Relaxed crystal structures

Ti2CdN (P63/mmc), relaxed in r2SCAN:
{"group": "P6_3/mmc", "cell": {"a": 3.057, "c": 14.093}, "sites": [["Ti", "4f", "1/3", "2/3", 0.5773], ["Cd", "2c", "1/3", "2/3", 0.25], ["N", "2a", 0, 0, 0]]}

Ti2AlN (P63/mmc), relaxed in r2SCAN:
{"group": "P6_3/mmc", "cell": {"a": 2.977, "c": 13.607}, "sites": [["Ti", "4f", "1/3", "2/3", 0.5857], ["Al", "2c", "1/3", "2/3", 0.25], ["N", "2a", 0, 0, 0]]}

TiMoN2 (P63/mmc), relaxed in r2SCAN:
{"group": "P6_3/mmc", "cell": {"a": 2.925, "c": 10.508}, "sites": [["N", "4f", "1/3", "2/3", 0.6214], ["Mo", "2c", "1/3", "2/3", 0.25], ["Ti", "2a", 0, 0, 0]]}

TiVN2 (P63/mmc), relaxed in r2SCAN:
{"group": "P6_3/mmc", "cell": {"a": 2.905, "c": 9.987}, "sites": [["N", "4f", "1/3", "2/3", 0.6231], ["V", "2c", "1/3", "2/3", 0.25], ["Ti", "2a", 0, 0, 0]]}

Ti2ZnN (P63/mmc), relaxed in r2SCAN:
{"group": "P6_3/mmc", "cell": {"a": 3.005, "c": 13.302}, "sites": [["Ti", "4f", "1/3", "2/3", 0.5846], ["Zn", "2c", "1/3", "2/3", 0.25], ["N", "2a", 0, 0, 0]]}

Ti2HgN (P63/mmc), relaxed in r2SCAN:
{"group": "P6_3/mmc", "cell": {"a": 3.084, "c": 13.759}, "sites": [["Ti", "4f", "1/3", "2/3", 0.5785], ["Hg", "2c", "1/3", "2/3", 0.25], ["N", "2a", 0, 0, 0]]}

Ti2CuN (P63/mmc), relaxed in r2SCAN:
{"group": "P6_3/mmc", "cell": {"a": 2.958, "c": 13.081}, "sites": [["Ti", "4f", "1/3", "2/3", 0.5892], ["Cu", "2c", "1/3", "2/3", 0.25], ["N", "2a", 0, 0, 0]]}

Ti2AgN (P63/mmc), relaxed in r2SCAN:
{"group": "P6_3/mmc", "cell": {"a": 2.999, "c": 13.899}, "sites": [["Ti", "4f", "1/3", "2/3", 0.5813], ["Ag", "2c", "1/3", "2/3", 0.25], ["N", "2a", 0, 0, 0]]}

CuTiN2 (P63/mmc), relaxed in r2SCAN:
{"group": "P6_3/mmc", "cell": {"a": 3.056, "c": 11.375}, "sites": [["N", "4f", "1/3", "2/3", 0.0915], ["Cu", "2c", "1/3", "2/3", 0.25], ["Ti", "2a", 0, 0, 0]]}

HgTiN2 (P63/mmc), relaxed in r2SCAN:
{"group": "P6_3/mmc", "cell": {"a": 3.135, "c": 12.27}, "sites": [["N", "4f", "1/3", "2/3", 0.0838], ["Hg", "2c", "1/3", "2/3", 0.25], ["Ti", "2a", 0, 0, 0]]}

HgTiTe2 (P63/mmc), relaxed in r2SCAN:
{"group": "P6_3/mmc", "cell": {"a": 3.775, "c": 19.255}, "sites": [["Te", "4f", "1/3", "2/3", 0.5889], ["Hg", "2c", "1/3", "2/3", 0.25], ["Ti", "2a", 0, 0, 0]]}

HgTiTe2 (P63/mmc), relaxed in r2SCAN:
{"group": "P6_3/mmc", "cell": {"a": 3.754, "c": 19.702}, "sites": [["Te", "4f", "1/3", "2/3", 0.6604], ["Ti", "2c", "1/3", "2/3", 0.25], ["Hg", "2a", 0, 0, 0]]}

Ti2GaN (P63/mmc), relaxed in r2SCAN:
{"group": "P6_3/mmc", "cell": {"a": 2.997, "c": 13.263}, "sites": [["Ti", "4f", "1/3", "2/3", 0.5869], ["Ga", "2c", "1/3", "2/3", 0.25], ["N", "2a", 0, 0, 0]]}
